Relaxed point defects in Ag2ZnGeTe2Se2 (P1)

Each is one defect in a periodic cell, named by the atoms that it adds and removes. Nearby atoms may have rearranged, and its site needn't be the most stable one. Unless it was free, the lattice is the bulk crystal's, which may come from another functional.

One interstitial Ge atom (Ag12Ge7Se12Te12Zn6, charge +1, atomic moments summing to 0.7 μB), relaxed in r2SCAN+rVV10:
49
Lattice="3.1293 -9.1673 5.6788 -3.0103 9.2736 5.7853 -12.2831 -0.0013 -0.1274" pbc="T T T"
Ge -9.326 0.026 0.015
Te -7.681 -1.436 1.377
Se -10.781 1.343 1.359
Se -4.467 1.263 1.409
Te -1.534 -1.466 1.499
Ag -9.385 -3.103 2.741
Ag -9.393 3.054 2.742
Ag -3.183 3.112 2.72
Zn -5.975 -0.052 2.821
Zn -12.156 -0.02 2.823
Ag -3.247 -3.059 2.885
Te -7.414 -4.501 4.112
Te -7.473 1.655 4.127
Se -10.796 -1.493 4.204
Te -1.405 1.662 4.228
Se -10.857 4.643 4.215
Se -4.66 4.623 4.239
Te -1.286 -4.531 4.292
Ge -4.436 -4.863 4.413
Se -4.73 -1.45 4.368
Ag -2.722 -6.773 5.269
Ag -9.176 6.18 5.545
Ag -9.077 -6.141 5.552
Ag -9.095 0.008 5.596
Ge -12.273 3.254 5.572
Ge -6.071 3.253 5.609
Ge 0.135 -9.131 5.655
Ag -2.987 -0.008 5.714
Ge 0.142 -2.859 5.755
Ag -3.087 6.015 5.803
Ge -6.312 -2.656 5.853
Te -10.602 -4.359 7.045
Te -10.811 1.666 6.983
Se -7.583 4.551 6.954
Te -4.592 -4.339 7.101
Se -1.375 -1.595 7.103
Te -4.574 1.766 7.13
Se -1.424 4.491 7.173
Se -7.679 -1.308 7.346
Zn -9.147 3.147 8.218
Zn -2.757 -3.016 8.485
Zn -9.009 -2.917 8.566
Zn -2.831 3.077 8.569
Ag -0.099 0.074 8.684
Ag -6.156 0.312 8.788
Te -4.286 -1.376 9.87
Te -10.607 -1.429 9.978
Se -7.991 1.654 10.014
Se -1.562 1.649 10.114

Se in place of one Ag atom (Ag11Ge6Se13Te12Zn6, charge +3), loosely relaxed in r2SCAN+rVV10:
48
Lattice="3.1293 -9.1673 5.6788 -3.0103 9.2736 5.7853 -12.2831 -0.0013 -0.1274" pbc="T T T"
Se -10.702 1.373 1.18
Se -4.587 1.351 1.324
Te -7.824 -1.454 1.453
Te -1.557 -1.346 1.502
Zn -5.909 -0.19 2.623
Ag -9.447 -3.26 2.796
Ag -3.314 -3 2.806
Zn -12.026 -0.018 2.761
Ag -3.284 2.963 2.849
Se -9.346 3.074 2.97
Te -7.46 -4.589 4.133
Te -1.341 -4.465 4.133
Se -10.795 -1.537 4.206
Te -7.408 1.676 4.19
Te -1.263 1.664 4.194
Se -10.828 4.791 4.342
Se -4.718 -1.446 4.363
Se -4.588 4.642 4.357
Ge 0.092 -9.045 5.638
Ag -9.246 -6.133 5.565
Ag -2.96 -6.097 5.605
Ge -6.153 -2.918 5.602
Ag -9.153 0.048 5.578
Ge 0.034 -2.887 5.693
Ag -2.98 0.132 5.693
Ge -12.219 3.196 5.671
Ge -6.048 3.413 5.786
Ag -3.022 6.218 5.814
Ag -9.101 6.282 5.768
Se -7.625 -1.651 6.979
Se -1.549 -1.665 7.039
Te -4.477 -4.395 7.1
Te -10.713 1.689 7.144
Se -1.473 4.465 7.106
Se -7.644 4.558 7.133
Te 1.481 -4.43 7.202
Te -4.637 1.756 7.179
Zn -9.039 -3.03 8.369
Ag -6.264 -0.04 8.442
Ag -0.132 -0.084 8.537
Zn -8.938 3.042 8.55
Zn -2.823 3.088 8.622
Zn -2.73 -2.982 8.711
Te -10.462 -1.404 9.873
Te -4.33 -1.341 9.906
Se -7.589 1.591 9.969
Se -1.519 1.581 10.031
Ge -8.998 0.209 11.299

Se in place of one Ag atom (Ag11Ge6Se13Te12Zn6, charge +1), loosely relaxed in r2SCAN+rVV10:
48
Lattice="3.1293 -9.1673 5.6788 -3.0103 9.2736 5.7853 -12.2831 -0.0013 -0.1274" pbc="T T T"
Ge -3.123 0.009 0.02
Se -10.758 1.327 1.059
Se -4.589 1.325 1.378
Te -7.689 -1.434 1.461
Te -1.558 -1.44 1.479
Ag -9.624 -3.041 2.617
Zn -12.049 0.024 2.635
Ag -9.47 2.837 2.673
Ag -3.216 -3.17 2.809
Ag -3.203 3.05 2.769
Zn -5.918 -0.057 2.88
Te -7.342 -4.219 4.031
Te -1.314 -4.554 4.237
Se -10.845 -1.423 4.22
Te -7.454 1.627 4.167
Te -1.272 1.671 4.172
Se -4.565 -1.51 4.308
Se -10.706 4.53 4.278
Se -4.649 4.612 4.315
Se -9.467 -5.493 5.13
Ge -6.011 -9.118 5.605
Ge -0.03 -2.791 5.643
Ge -12.212 3.227 5.633
Ag -3.035 -6.146 5.703
Ag -9.174 0.093 5.666
Ag -2.931 0.1 5.671
Ge -6.054 3.2 5.692
Ag -2.997 6.172 5.714
Ge -5.946 -2.814 5.757
Ag -9.167 6.062 5.839
Te -10.667 -4.275 7.009
Se -7.584 -1.611 7.016
Se -1.485 -1.633 7.137
Se -7.549 4.415 7.132
Se -1.496 4.44 7.114
Te -4.612 -4.451 7.226
Te -10.775 1.728 7.198
Te -4.569 1.699 7.19
Zn -2.85 -3.064 8.599
Zn -8.742 -3.031 8.6
Ag -6.225 -0.007 8.556
Zn -8.984 3.031 8.592
Zn -2.832 3.052 8.623
Ag -0.116 -0.032 8.672
Te -10.393 -1.438 9.831
Te -4.396 -1.472 9.993
Se -7.663 1.592 10.028
Se -1.639 1.511 10.106

Se in place of one Ag atom (Ag11Ge6Se13Te12Zn6, charge +2, atomic moments summing to 0.7 μB), loosely relaxed in r2SCAN+rVV10:
48
Lattice="3.1293 -9.1673 5.6788 -3.0103 9.2736 5.7853 -12.2831 -0.0013 -0.1274" pbc="T T T"
Se -10.751 1.316 1.191
Se -4.595 1.371 1.304
Te -7.789 -1.451 1.434
Te -1.58 -1.379 1.469
Zn -5.932 -0.12 2.656
Ag -9.422 -3.254 2.774
Ag -3.298 -3.045 2.811
Zn -12.086 -0.069 2.762
Ag -3.287 2.972 2.847
Se -9.699 2.72 3.186
Te -7.408 -4.523 4.128
Te -1.353 -4.464 4.186
Se -10.783 -1.538 4.194
Te -7.422 1.612 4.239
Te -1.255 1.689 4.193
Se -4.678 -1.416 4.309
Se -4.634 4.676 4.279
Se -10.798 4.733 4.353
Ag -9.181 -6.074 5.546
Ge 0.084 -9.03 5.623
Ge -6.042 -2.891 5.619
Ag -3.039 -6.069 5.653
Ge 0.062 -2.873 5.704
Ag -9.183 -0.016 5.663
Ag -2.955 0.125 5.682
Ge -12.229 3.229 5.695
Ge -6.051 3.39 5.708
Ag -3.032 6.208 5.74
Ag -9.068 6.302 5.743
Se -7.577 -1.667 6.993
Se -1.456 -1.603 7.056
Te -4.611 1.781 7.145
Se -1.505 4.488 7.117
Se -7.614 4.554 7.088
Te -4.58 -4.404 7.159
Te 1.507 -4.425 7.207
Te -10.702 1.735 7.163
Zn -8.975 -3.059 8.385
Ag -6.232 -0.016 8.439
Zn -2.796 -2.995 8.529
Ag -0.087 -0.02 8.592
Zn -8.918 3.092 8.552
Zn -2.846 3.108 8.634
Te -10.422 -1.41 9.859
Te -4.301 -1.334 9.873
Se -7.592 1.602 9.959
Se -1.515 1.626 10.05
Ge -8.989 0.211 11.3

Se in place of one Zn atom (Ag12Ge6Se13Te12Zn5, charge +2), loosely relaxed in r2SCAN+rVV10:
48
Lattice="3.1293 -9.1673 5.6788 -3.0103 9.2736 5.7853 -12.2831 -0.0013 -0.1274" pbc="T T T"
Se -10.761 1.615 1.01
Se -4.684 1.381 1.346
Te -1.654 -1.365 1.384
Te -7.84 -1.372 1.481
Se -12.049 -0.006 2.717
Ag -9.383 2.972 2.704
Ag -9.426 -3.26 2.775
Ag -3.256 -3.155 2.806
Zn -6.003 -0.065 2.833
Ag -3.382 3.008 2.843
Te -7.381 -4.53 4.109
Te -1.255 -4.484 4.152
Te -7.473 1.649 4.181
Se -4.671 -1.523 4.265
Te -1.37 1.627 4.261
Se -10.731 4.612 4.255
Se -10.665 -1.67 4.438
Se -4.66 4.655 4.384
Ag -9.356 -5.914 5.398
Ge -6.037 -9.004 5.54
Ge -0.022 -8.917 5.59
Ag -2.992 -6.038 5.583
Ge -6.042 -2.921 5.658
Ag -9.065 0.044 5.732
Ag -3.058 0.003 5.717
Ge -12.095 3.259 5.658
Ge -6.096 3.252 5.695
Ag -2.992 6.219 5.734
Ge 0.073 -2.985 5.813
Ag -9.248 6.241 5.756
Se -7.568 -1.697 7.035
Se -1.482 -1.681 7.076
Se -7.602 4.522 7.055
Se -1.454 4.463 7.051
Te -4.558 -4.425 7.16
Te -10.718 1.707 7.18
Te -4.589 1.739 7.181
Te 1.538 -4.456 7.351
Zn -8.929 -3.06 8.538
Ag -6.223 -0.047 8.495
Zn -8.884 3.069 8.524
Zn -2.823 -3.051 8.578
Ag -0.128 -0.066 8.55
Zn -2.812 3.102 8.561
Te -10.433 -1.349 9.84
Te -4.322 -1.407 9.991
Se -7.582 1.606 9.978
Se -1.532 1.604 9.992

Se in place of one Zn atom (Ag12Ge6Se13Te12Zn5, charge +1, atomic moments summing to 0.7 μB), relaxed in r2SCAN+rVV10:
48
Lattice="3.1293 -9.1673 5.6788 -3.0103 9.2736 5.7853 -12.2831 -0.0013 -0.1274" pbc="T T T"
Se -10.788 1.255 1.164
Te -1.67 -1.367 1.294
Se -4.651 1.387 1.286
Te -7.753 -1.369 1.387
Ag -9.474 2.891 2.592
Ag -3.269 -3.107 2.692
Ag -9.413 -3.074 2.785
Zn -5.964 -0.053 2.786
Ag -3.393 3.029 2.827
Se -0.196 -0.361 3.448
Te -7.426 -4.507 4.079
Te -1.251 -4.393 4.131
Te -7.423 1.717 4.089
Se -4.649 -1.522 4.24
Se -10.722 4.572 4.217
Se -4.642 4.706 4.374
Te -1.521 1.72 4.457
Se -10.573 -1.578 4.581
Ge -6.017 -8.971 5.518
Ge -0.011 -8.958 5.527
Ag -9.091 -6.15 5.515
Ag -2.963 -6.005 5.554
Ge -6.04 -2.932 5.611
Ge -12.128 3.316 5.683
Ge -6.076 3.289 5.665
Ag -9.208 6.212 5.667
Ag -2.917 6.284 5.684
Ge 0.153 -3.011 5.836
Ag -3.159 -0.056 5.848
Ag -8.887 0.233 5.814
Se -7.594 -1.737 6.989
Se -7.621 4.512 7.024
Te -4.596 -4.458 7.138
Se -1.445 -1.725 7.09
Se -1.433 4.574 7.105
Te -10.75 1.723 7.178
Te -4.625 1.812 7.231
Te 1.614 -4.573 7.284
Ag -6.293 -0.038 8.414
Zn -8.941 -3.117 8.505
Zn -8.921 3.095 8.52
Zn -2.852 -3.072 8.552
Ag -0.157 -0.06 8.568
Zn -2.799 3.174 8.577
Te -10.369 -1.324 9.762
Te -4.369 -1.374 9.868
Se -7.578 1.649 9.938
Se -1.539 1.644 9.984

Se in place of one Ge atom (Ag12Ge5Se13Te12Zn6, charge +1, atomic moments summing to 0.7 μB), relaxed in r2SCAN+rVV10:
48
Lattice="3.1293 -9.1673 5.6788 -3.0103 9.2736 5.7853 -12.2831 -0.0013 -0.1274" pbc="T T T"
Se -4.647 1.342 1.316
Se -10.881 1.459 1.383
Te -7.732 -1.496 1.504
Te -1.578 -1.386 1.452
Ag -9.419 -3.229 2.804
Ag -3.199 -3.136 2.798
Zn -5.947 -0.061 2.841
Zn -12.164 -0.034 2.806
Ag -9.361 2.973 2.822
Ag -3.296 2.97 2.788
Te -7.413 -4.532 4.128
Te -1.306 -4.506 4.24
Se -10.808 -1.508 4.207
Te -7.446 1.6 4.229
Se -4.632 -1.532 4.277
Te -1.35 1.683 4.26
Se -10.77 4.615 4.294
Se -4.665 4.618 4.289
Se -6.062 -8.962 5.598
Ge 0.052 -9.042 5.649
Ag -3.073 -6.137 5.586
Ag -9.226 -6.032 5.606
Ge -6.041 -2.909 5.644
Ge -12.223 3.265 5.649
Ge 0.066 -2.861 5.718
Ag -9.208 0.032 5.668
Ag -3.032 0.036 5.703
Ge -6.078 3.271 5.678
Ag -9.152 6.207 5.698
Ag -3.063 6.184 5.696
Se -7.595 -1.668 6.98
Te -4.586 -4.439 7.149
Se -1.472 -1.622 7.084
Se -7.574 4.541 7.056
Se -1.485 4.529 7.112
Te -10.766 1.746 7.157
Te -4.537 1.802 7.185
Te 1.509 -4.35 7.285
Ag -6.144 -0.037 8.381
Zn -8.866 -3.087 8.482
Zn -2.823 -3.055 8.532
Zn -8.939 3.109 8.464
Ag -0.131 -0.031 8.629
Zn -2.784 3.148 8.646
Te -10.46 -1.453 9.797
Se -7.525 1.638 9.784
Te -4.31 -1.388 9.911
Se -1.53 1.626 10.085

Te in place of one Ag atom (Ag11Ge6Se12Te13Zn6, charge +3), loosely relaxed in r2SCAN+rVV10:
48
Lattice="3.1293 -9.1673 5.6788 -3.0103 9.2736 5.7853 -12.2831 -0.0013 -0.1274" pbc="T T T"
Se -10.765 1.305 1.112
Se -4.574 1.34 1.317
Te -7.816 -1.429 1.476
Te -1.583 -1.372 1.503
Zn -5.866 -0.197 2.642
Ag -9.464 -3.244 2.77
Ag -3.315 -3.051 2.804
Zn -12.065 -0.056 2.763
Ag -3.272 2.959 2.833
Te -9.436 3.04 2.989
Te -7.457 -4.566 4.092
Te -1.343 -4.475 4.156
Se -10.795 -1.533 4.207
Te -7.28 1.61 4.241
Te -1.253 1.678 4.188
Se -4.572 4.634 4.343
Se -4.683 -1.48 4.372
Se -10.9 4.903 4.417
Ag -9.234 -6.086 5.53
Ge 0.102 -9.05 5.628
Ag -2.958 -6.119 5.619
Ge -6.179 -2.905 5.588
Ag -9.166 0.066 5.565
Ge 0.04 -2.889 5.695
Ag -2.957 0.128 5.695
Ge -12.258 3.236 5.687
Ge -5.994 3.391 5.798
Ag -3.026 6.223 5.804
Ag -9.059 6.321 5.809
Se -1.536 -1.673 7.046
Se -7.632 -1.635 6.982
Te -4.512 -4.406 7.104
Te -10.722 1.721 7.122
Se -7.628 4.53 7.105
Se -1.518 4.471 7.133
Te 1.49 -4.433 7.196
Te -4.594 1.745 7.203
Zn -9.068 -3.001 8.361
Ag -6.263 -0.024 8.445
Ag -0.13 -0.053 8.507
Zn -8.936 3.043 8.535
Zn -2.72 -2.987 8.712
Zn -2.824 3.074 8.663
Te -10.487 -1.384 9.858
Te -4.323 -1.342 9.893
Se -7.596 1.602 9.967
Se -1.499 1.577 10.038
Ge -8.986 0.185 11.274

Te in place of one Ag atom (Ag11Ge6Se12Te13Zn6, charge +1), loosely relaxed in r2SCAN+rVV10:
48
Lattice="3.1293 -9.1673 5.6788 -3.0103 9.2736 5.7853 -12.2831 -0.0013 -0.1274" pbc="T T T"
Ge -9.144 0.043 -0.04
Ge -3.156 0.006 0.028
Se -10.779 1.327 1.08
Se -4.65 1.272 1.39
Te -1.565 -1.455 1.455
Te -7.832 -1.527 1.56
Zn -12.076 0.007 2.637
Ag -9.495 2.852 2.682
Ag -3.24 2.995 2.744
Ag -3.259 -3.156 2.807
Zn -5.974 -0.154 2.878
Ag -9.658 -3.296 3.019
Te -7.005 -4.133 3.834
Te -7.455 1.62 4.135
Te -1.333 -4.528 4.242
Te -1.259 1.702 4.164
Se -10.885 -1.393 4.266
Se -4.472 -1.416 4.338
Se -10.699 4.57 4.283
Se -4.624 4.602 4.288
Te -9.351 -5.447 4.972
Ge -6.029 3.184 5.641
Ge -12.211 3.267 5.623
Ag -2.992 6.211 5.642
Ag -3.027 -6.136 5.706
Ge -5.856 -2.775 5.737
Ge -0.075 -2.762 5.688
Ag -9.179 0.137 5.674
Ag -2.877 0.191 5.72
Ag -9.192 6.097 5.914
Se -7.592 -1.651 6.947
Te -10.724 -4.267 7.046
Se -7.512 4.392 7.081
Se -1.51 4.495 7.067
Te -4.611 -4.457 7.233
Se -1.528 -1.609 7.177
Te -4.607 1.693 7.201
Te -10.794 1.76 7.218
Ag -6.232 -0.089 8.515
Zn -8.85 2.927 8.53
Zn -2.877 3.103 8.55
Zn -2.87 -3.078 8.623
Zn -8.758 -3.02 8.582
Ag -0.141 -0.005 8.687
Te -10.382 -1.39 9.798
Te -4.423 -1.497 10.02
Se -7.605 1.535 10.049
Se -1.713 1.53 10.074

Te in place of one Ag atom (Ag11Ge6Se12Te13Zn6, charge +2, atomic moments summing to 0.6 μB), relaxed in r2SCAN+rVV10:
48
Lattice="3.1293 -9.1673 5.6788 -3.0103 9.2736 5.7853 -12.2831 -0.0013 -0.1274" pbc="T T T"
Se -10.832 1.234 1.077
Se -4.589 1.356 1.296
Te -7.798 -1.432 1.464
Te -1.62 -1.405 1.468
Zn -5.858 -0.18 2.654
Ag -9.43 -3.256 2.784
Ag -3.307 -3.098 2.811
Zn -12.133 -0.11 2.752
Ag -3.288 2.967 2.828
Te -9.719 2.686 3.183
Te -7.392 -4.513 4.104
Te -1.355 -4.473 4.204
Se -10.791 -1.528 4.189
Te -1.249 1.704 4.182
Se -4.639 -1.459 4.335
Te -7.257 1.554 4.286
Se -4.596 4.68 4.283
Se -10.881 4.851 4.427
Ag -9.199 -6.03 5.499
Ge 0.093 -9.034 5.613
Ge -6.064 -2.888 5.628
Ag -9.192 0.033 5.623
Ag -3.036 -6.069 5.675
Ge 0.058 -2.874 5.695
Ag -2.935 0.137 5.681
Ge -12.27 3.261 5.72
Ge -5.978 3.396 5.74
Ag -3.023 6.232 5.752
Ag -9.038 6.345 5.788
Se -7.602 -1.643 6.974
Se -1.462 -1.616 7.05
Se -7.609 4.525 7.065
Se -1.54 4.501 7.148
Te -4.591 -4.398 7.179
Te 1.506 -4.42 7.197
Te -10.711 1.757 7.155
Te -4.581 1.765 7.178
Zn -9.011 -3.017 8.371
Ag -6.24 -0.019 8.434
Zn -2.778 -3.002 8.548
Ag -0.101 -0.007 8.554
Zn -8.904 3.078 8.551
Zn -2.859 3.107 8.669
Te -10.45 -1.388 9.839
Te -4.297 -1.332 9.862
Se -7.578 1.607 9.965
Se -1.51 1.62 10.043
Ge -8.975 0.186 11.265

Te in place of one Zn atom (Ag12Ge6Se12Te13Zn5, charge +2), relaxed in r2SCAN+rVV10:
48
Lattice="3.1293 -9.1673 5.6788 -3.0103 9.2736 5.7853 -12.2831 -0.0013 -0.1274" pbc="T T T"
Te -1.66 -1.364 1.396
Se -4.687 1.378 1.354
Te -7.893 -1.351 1.499
Te -11.756 0.071 2.586
Ag -9.421 2.939 2.699
Ag -9.487 -3.237 2.838
Ag -3.268 -3.182 2.805
Zn -6.015 -0.065 2.825
Ag -3.323 2.875 2.937
Te -7.355 -4.489 4.057
Te -1.277 -4.479 4.176
Se -4.684 -1.535 4.246
Te -7.501 1.631 4.177
Se -10.731 4.589 4.26
Se -4.658 4.62 4.349
Te -1.328 1.574 4.372
Se -10.658 -1.706 4.592
Ag -9.484 -5.746 5.257
Ge -0.037 -8.929 5.592
Ag -3.004 -6.048 5.601
Ge -6.049 -2.918 5.658
Ag -3.094 -0.077 5.736
Ge -12.118 3.291 5.696
Ge -6.111 3.255 5.666
Ag -3.028 6.232 5.703
Ag -9.059 0.097 5.818
Ag -9.302 6.254 5.774
Ge 0.046 -3.021 5.881
Se -7.583 -7.393 6.437
Se -7.564 -1.708 7.048
Se -7.61 4.522 7.032
Se -1.492 -1.687 7.127
Te -4.562 1.758 7.135
Se -1.475 4.515 7.076
Te -4.577 -4.433 7.16
Te -10.753 1.735 7.233
Te 1.505 -4.507 7.41
Ag -6.131 -0.07 8.434
Zn -8.924 -3.099 8.523
Zn -8.866 3.063 8.518
Zn -2.842 -3.08 8.583
Ag -0.122 -0.086 8.598
Zn -2.828 3.131 8.564
Te -10.4 -1.365 9.835
Se -7.509 1.595 9.906
Te -4.335 -1.439 10.016
Se -1.56 1.606 9.984
Ge -8.986 0.289 11.25

Te in place of one Zn atom (Ag12Ge6Se12Te13Zn5, charge +1, atomic moments summing to 0.7 μB), relaxed in r2SCAN+rVV10:
48
Lattice="3.1293 -9.1673 5.6788 -3.0103 9.2736 5.7853 -12.2831 -0.0013 -0.1274" pbc="T T T"
Se -4.697 1.303 1.317
Te -7.959 -1.32 1.499
Te -1.534 -1.157 1.61
Ag -3.184 -3.086 2.638
Ag -9.515 -3.294 2.797
Zn -6.003 -0.112 2.817
Ag -9.477 2.917 2.751
Ag -3.422 2.844 2.903
Te -11.111 0.352 3.007
Te -7.368 -4.488 4.046
Te -1.373 -4.528 4.168
Se -4.648 -1.567 4.227
Te -7.444 1.647 4.177
Te -1.166 1.599 4.197
Se -10.765 4.631 4.291
Se -4.613 4.65 4.37
Se -10.621 -1.846 4.677
Ag -9.522 -5.79 5.23
Ag -3.054 -6.112 5.63
Ge -6.047 -2.919 5.647
Ag -2.989 0.024 5.586
Ge 0.032 -9.076 5.668
Ge -12.197 3.302 5.683
Ge -6.07 3.272 5.673
Ag -9.093 0.142 5.805
Ag -9.316 6.282 5.804
Ag -3.168 6.387 5.816
Ge -0.044 -3.079 5.872
Se -7.583 -7.391 6.38
Se -7.586 -1.714 7.028
Se -7.6 4.519 7.021
Se -1.56 -1.705 7.097
Te -4.54 1.717 7.093
Se -1.563 4.515 7.056
Te -4.61 -4.466 7.171
Te -10.796 1.763 7.235
Te 1.457 -4.552 7.395
Ag -6.121 -0.098 8.399
Zn -8.959 -3.103 8.498
Zn -8.869 3.069 8.501
Zn -2.875 -3.1 8.608
Ag -0.155 -0.112 8.567
Zn -2.863 3.1 8.588
Te -10.446 -1.393 9.832
Se -7.519 1.567 9.852
Te -4.359 -1.452 10.001
Se -1.61 1.554 9.987
Ge -9.033 0.312 11.201

Te in place of one Ge atom (Ag12Ge5Se12Te13Zn6, charge +2), relaxed in r2SCAN+rVV10:
48
Lattice="3.1293 -9.1673 5.6788 -3.0103 9.2736 5.7853 -12.2831 -0.0013 -0.1274" pbc="T T T"
Se -4.687 1.313 1.306
Te -1.604 -1.416 1.447
Se -11.015 1.48 1.509
Te -7.759 -1.533 1.592
Ag -3.316 2.94 2.741
Ag -3.208 -3.159 2.818
Ag -9.373 2.973 2.832
Ag -9.465 -3.299 2.857
Zn -5.927 -0.073 2.893
Zn 0.047 -0.131 3.006
Te -7.382 -4.55 4.099
Se -10.796 -1.521 4.244
Te -7.449 1.598 4.233
Te -1.294 -4.501 4.251
Se -4.611 -1.544 4.307
Te -1.365 1.699 4.26
Se -10.757 4.622 4.329
Se -4.637 4.613 4.258
Te -6.056 -8.852 5.62
Ag -3.075 -6.137 5.568
Ag -9.226 -5.99 5.585
Ge -6.025 -2.935 5.644
Ge -6.085 3.303 5.637
Ge 0.047 -9.038 5.651
Ge 0.071 -2.869 5.742
Ag -9.208 0.054 5.682
Ag -3.028 0.053 5.725
Ge -12.221 3.275 5.666
Ag -3.068 6.199 5.679
Ag -9.17 6.284 5.695
Se -7.596 -1.688 6.955
Se -7.567 4.588 7.001
Se -1.475 -1.62 7.083
Se -1.506 4.536 7.098
Te -4.583 -4.471 7.151
Te -10.778 1.747 7.172
Te -4.528 1.842 7.157
Te 1.505 -4.346 7.319
Ag -6.07 -0.075 8.274
Zn -8.905 3.132 8.385
Zn -8.821 -3.112 8.476
Zn -2.819 -3.067 8.524
Ag -0.153 -0.033 8.639
Zn -2.772 3.156 8.663
Se -7.408 1.663 9.636
Te -10.45 -1.452 9.769
Te -4.297 -1.386 9.895
Se -1.525 1.632 10.1

Te in place of one Ge atom (Ag12Ge5Se12Te13Zn6, charge +1, atomic moments summing to 0.7 μB), loosely relaxed in r2SCAN+rVV10:
48
Lattice="3.1293 -9.1673 5.6788 -3.0103 9.2736 5.7853 -12.2831 -0.0013 -0.1274" pbc="T T T"
Se -4.665 1.324 1.306
Te -1.597 -1.4 1.452
Se -11.032 1.517 1.526
Te -7.74 -1.525 1.589
Ag -3.201 -3.169 2.796
Ag -3.306 2.935 2.774
Ag -9.429 -3.293 2.884
Zn -5.919 -0.081 2.866
Ag -9.375 2.984 2.853
Zn 0.052 -0.09 3.007
Te -7.374 -4.601 4.124
Te -1.285 -4.498 4.238
Se -10.806 -1.52 4.237
Te -7.426 1.604 4.218
Se -4.613 -1.561 4.29
Te -1.388 1.673 4.307
Se -10.774 4.638 4.323
Se -4.64 4.617 4.275
Ge 0.057 -9.034 5.642
Te -6.047 -8.813 5.617
Ag -3.059 -6.111 5.584
Ag -9.255 -6.005 5.587
Ge -6.037 -2.948 5.631
Ge 0.064 -2.871 5.74
Ag -3.075 0.033 5.745
Ag -9.21 0.067 5.652
Ge -12.232 3.274 5.657
Ge -6.069 3.29 5.655
Ag -3.057 6.191 5.702
Ag -9.18 6.285 5.687
Se -7.614 -1.702 6.933
Se -7.575 4.585 6.984
Se -1.488 -1.634 7.079
Se -1.485 4.541 7.121
Te -4.589 -4.461 7.16
Te -10.764 1.762 7.161
Te -4.543 1.841 7.187
Te 1.497 -4.363 7.3
Ag -6.088 -0.124 8.269
Zn -8.877 3.121 8.392
Zn -8.864 -3.103 8.473
Zn -2.819 -3.072 8.534
Ag -0.142 -0.028 8.59
Zn -2.773 3.152 8.654
Se -7.368 1.686 9.628
Te -10.465 -1.444 9.776
Te -4.292 -1.385 9.899
Se -1.52 1.622 10.073

Ag in place of one Se atom (Ag13Ge6Se11Te12Zn6, charge +1), loosely relaxed in r2SCAN+rVV10:
48
Lattice="3.1293 -9.1673 5.6788 -3.0103 9.2736 5.7853 -12.2831 -0.0013 -0.1274" pbc="T T T"
Se -10.705 1.468 1.174
Se -4.606 1.351 1.307
Te -1.631 -1.433 1.517
Te -7.853 -1.252 1.586
Zn -12.195 0.164 2.45
Ag -9.116 -3.397 2.473
Ag -9.431 2.983 2.83
Ag -3.396 3.075 2.774
Ag -3.259 -3.283 2.858
Zn -5.884 -0.011 2.871
Te -7.413 -4.618 4.187
Te -1.176 -4.45 4.201
Te -7.394 1.699 4.169
Te -1.309 1.692 4.203
Se -4.618 -1.53 4.276
Se -10.759 4.683 4.301
Se -4.637 4.659 4.427
Ag -11.651 -0.237 5.113
Ge -6.065 -9.033 5.531
Ge 0.055 -9.072 5.63
Ag -9.307 -6.073 5.57
Ag -2.954 -6.024 5.608
Ge -6.037 -2.913 5.62
Ge 0.247 -2.71 5.621
Ge -12.222 3.339 5.618
Ag -2.965 6.326 5.733
Ag -2.906 -0.005 5.767
Ge -6.042 3.262 5.759
Ag -8.917 0.213 5.865
Ag -9.313 6.292 5.866
Se -7.666 -1.744 6.949
Te -4.631 -4.462 7.149
Se -1.577 -1.883 7.077
Se -7.651 4.481 7.067
Se -1.551 4.482 7.101
Te 1.499 -4.401 7.232
Te -4.57 1.699 7.213
Te -10.805 1.751 7.163
Ag -6.265 -0.109 8.382
Ag -0.279 -0.117 8.381
Zn -9.006 -3.111 8.508
Zn -8.829 3.045 8.615
Zn -2.916 -3.136 8.671
Zn -2.834 3.051 8.672
Te -10.458 -1.307 9.755
Te -4.405 -1.421 9.993
Se -7.554 1.547 10.004
Se -1.507 1.533 10.039

Ag in place of one Se atom (Ag13Ge6Se11Te12Zn6, charge -1), loosely relaxed in r2SCAN+rVV10:
48
Lattice="3.1293 -9.1673 5.6788 -3.0103 9.2736 5.7853 -12.2831 -0.0013 -0.1274" pbc="T T T"
Se -10.742 1.419 0.995
Te -7.804 -1.414 1.382
Se -4.588 1.349 1.406
Te -1.593 -1.365 1.483
Zn -11.574 -0.455 2.305
Ag -9.531 2.906 2.739
Ag -3.205 -3.192 2.83
Zn -5.995 -0.108 2.77
Ag -9.932 -2.294 3.109
Ag -3.223 2.829 3.098
Te -7.654 -4.28 3.957
Te -7.425 1.698 4.115
Te -1.032 1.432 4.182
Te -1.258 -4.439 4.303
Se -4.678 -1.529 4.271
Se -10.791 4.562 4.322
Se -4.657 4.674 4.373
Ag -11.181 -0.451 4.825
Ag -9.237 -5.974 5.462
Ge 0.028 -9.053 5.64
Ge -6.092 -2.951 5.587
Ag -2.946 0.069 5.639
Ag -2.946 -6.123 5.68
Ge -12.276 3.22 5.664
Ge -6.055 3.275 5.711
Ag -9.186 6.174 5.721
Ge 0.207 -2.707 5.785
Ag -2.91 6.174 5.856
Ag -8.693 0.213 5.957
Te -4.676 -4.505 7.12
Se -7.624 -1.815 7.076
Te -10.783 1.616 7.126
Se -7.626 4.49 7.092
Se -1.649 -1.751 7.153
Te -4.527 1.75 7.157
Se -13.573 4.595 7.19
Te 1.446 -4.557 7.312
Ag -6.34 0.041 8.361
Zn -9.062 -3.252 8.531
Zn -9.111 3.155 8.529
Zn -2.97 -3.086 8.617
Ag -0.277 -0.11 8.592
Zn -2.856 3.219 8.622
Te -10.442 -1.387 9.785
Te -4.456 -1.333 9.923
Se -7.657 1.721 9.905
Se -1.597 1.62 10.048
Ge -9.012 0.26 11.232
